Relaxed crystal structures

CoAl3 (C2/m), relaxed in r2SCAN:
{"group": "C2/m", "cell": {"a": 16.84, "b": 4.053, "c": 7.431, "beta": 115.94}, "sites": [["Co", "4i", 0.012, 0, 0.3219], ["Co", "4i", 0.2835, 0, 0.7773], ["Al", "2a", 0, 0, 0], ["Al", "2d", 0, 0.5, 0.5], ["Al", "4i", 0.1285, 0, 0.6616], ["Al", "4i", 0.2, 0, 0.3986], ["Al", "4i", 0.2439, 0, 0.0982], ["Al", "4i", 0.4088, 0, 0.1017], ["Al", "4i", 0.414, 0, 0.7288]]}

Co12Al36C (Cm), no spin, relaxed in r2SCAN:
{"group": "Cm", "cell": {"a": 16.676, "b": 12.143, "c": 7.495, "beta": 116.37}, "sites": [["C", "2a", 0.3064, 0, 0.3015], ["Co", "2a", 0.0121, 0, 0.3179], ["Co", "2a", 0.9974, 0, 0.6858], ["Co", "2a", 0.2901, 0, 0.7825], ["Co", "2a", 0.7142, 0, 0.2218], ["Al", "2a", 0.0088, 0, 0.0046], ["Al", "2a", 0.515, 0, 0.5112], ["Al", "2a", 0.1305, 0, 0.6394], ["Al", "2a", 0.8717, 0, 0.347], ["Al", "2a", 0.205, 0, 0.4015], ["Al", "2a", 0.7938, 0, 0.6004], ["Al", "2a", 0.1969, 0, 0.0205], ["Al", "2a", 0.7487, 0, 0.8986], ["Al", "2a", 0.3895, 0, 0.1335], ["Al", "2a", 0.5815, 0, 0.8975], ["Al", "2a", 0.3934, 0, 0.6351], ["Al", "2a", 0.5748, 0, 0.2416], ["Co", "4b", 0.0096, 0.3346, 0.3174], ["Co", "4b", 0.9874, 0.3307, 0.6792], ["Co", "4b", 0.2844, 0.3348, 0.7789], ["Co", "4b", 0.719, 0.3409, 0.2212], ["Al", "4b", -0.0413, 0.3497, -0.0378], ["Al", "4b", 0.5011, 0.3342, 0.4995], ["Al", "4b", 0.1296, 0.3303, 0.6646], ["Al", "4b", 0.8739, 0.3305, 0.3507], ["Al", "4b", 0.1919, 0.3375, 0.3883], ["Al", "4b", 0.7948, 0.3245, 0.6018], ["Al", "4b", 0.2452, 0.3335, 0.1066], ["Al", "4b", 0.7629, 0.3317, 0.9122], ["Al", "4b", 0.4087, 0.3413, 0.1026], ["Al", "4b", 0.5895, 0.3173, 0.9012], ["Al", "4b", 0.4149, 0.3393, 0.7279], ["Al", "4b", 0.5846, 0.3314, 0.2659]]}

Co12Al36Br (Cm), no spin, relaxed in r2SCAN:
{"group": "Cm", "cell": {"a": 16.915, "b": 12.272, "c": 7.52, "beta": 116.6}, "sites": [["Br", "2a", 0.2807, 0, 0.2403], ["Co", "2a", 0.0172, 0, 0.3124], ["Co", "2a", 0.9883, 0, 0.701], ["Co", "2a", 0.2849, 0, 0.7738], ["Co", "2a", 0.7167, 0, 0.2215], ["Al", "2a", -0.0899, 0, -0.052], ["Al", "2a", 0.503, 0, 0.5053], ["Al", "2a", 0.1315, 0, 0.7075], ["Al", "2a", 0.8744, 0, 0.336], ["Al", "2a", 0.1875, 0, 0.4388], ["Al", "2a", 0.795, 0, 0.5801], ["Al", "2a", 0.079, 0, 0.0531], ["Al", "2a", 0.7395, 0, 0.8827], ["Al", "2a", 0.4062, 0, 0.0993], ["Al", "2a", 0.5876, 0, 0.9021], ["Al", "2a", 0.4123, 0, 0.7204], ["Al", "2a", 0.5848, 0, 0.2689], ["Co", "4b", 0.0092, 0.3365, 0.3217], ["Co", "4b", 0.9898, 0.3339, 0.6831], ["Co", "4b", 0.2894, 0.34, 0.786], ["Co", "4b", 0.7128, 0.334, 0.2292], ["Al", "4b", -0.0059, 0.3394, -0.0033], ["Al", "4b", 0.5049, 0.3393, 0.5077], ["Al", "4b", 0.1305, 0.3337, 0.659], ["Al", "4b", 0.8739, 0.3096, 0.3595], ["Al", "4b", 0.1997, 0.3331, 0.395], ["Al", "4b", 0.7992, 0.3308, 0.6135], ["Al", "4b", 0.247, 0.3335, 0.1042], ["Al", "4b", 0.7567, 0.3369, 0.9068], ["Al", "4b", 0.4079, 0.3153, 0.114], ["Al", "4b", 0.594, 0.3108, 0.898], ["Al", "4b", 0.4163, 0.3315, 0.7266], ["Al", "4b", 0.5828, 0.3256, 0.2719]]}

Co12Al36Cl (Cm), no spin, relaxed in r2SCAN:
{"group": "Cm", "cell": {"a": 16.895, "b": 12.234, "c": 7.504, "beta": 116.54}, "sites": [["Cl", "2a", 0.2771, 0, 0.2441], ["Co", "2a", 0.0166, 0, 0.3126], ["Co", "2a", 0.9878, 0, 0.6991], ["Co", "2a", 0.2849, 0, 0.7747], ["Co", "2a", 0.7166, 0, 0.2213], ["Al", "2a", -0.0898, 0, -0.052], ["Al", "2a", 0.5037, 0, 0.5062], ["Al", "2a", 0.1309, 0, 0.7037], ["Al", "2a", 0.874, 0, 0.3359], ["Al", "2a", 0.1896, 0, 0.4371], ["Al", "2a", 0.7942, 0, 0.5803], ["Al", "2a", 0.0791, 0, 0.0518], ["Al", "2a", 0.7398, 0, 0.8843], ["Al", "2a", 0.4047, 0, 0.1014], ["Al", "2a", 0.5877, 0, 0.902], ["Al", "2a", 0.4123, 0, 0.721], ["Al", "2a", 0.5844, 0, 0.2679], ["Co", "4b", 0.0097, 0.3365, 0.3222], ["Co", "4b", 0.9897, 0.3339, 0.6828], ["Co", "4b", 0.2894, 0.3395, 0.7864], ["Co", "4b", 0.7134, 0.3383, 0.2289], ["Al", "4b", -0.0064, 0.3394, -0.0037], ["Al", "4b", 0.5039, 0.3385, 0.5068], ["Al", "4b", 0.1309, 0.3333, 0.6602], ["Al", "4b", 0.8736, 0.3148, 0.3573], ["Al", "4b", 0.1993, 0.3323, 0.3944], ["Al", "4b", 0.7994, 0.3308, 0.6153], ["Al", "4b", 0.2473, 0.3324, 0.1054], ["Al", "4b", 0.7573, 0.3388, 0.9113], ["Al", "4b", 0.4078, 0.3152, 0.1145], ["Al", "4b", 0.594, 0.3111, 0.8981], ["Al", "4b", 0.4161, 0.3315, 0.7263], ["Al", "4b", 0.5829, 0.3267, 0.2719]]}
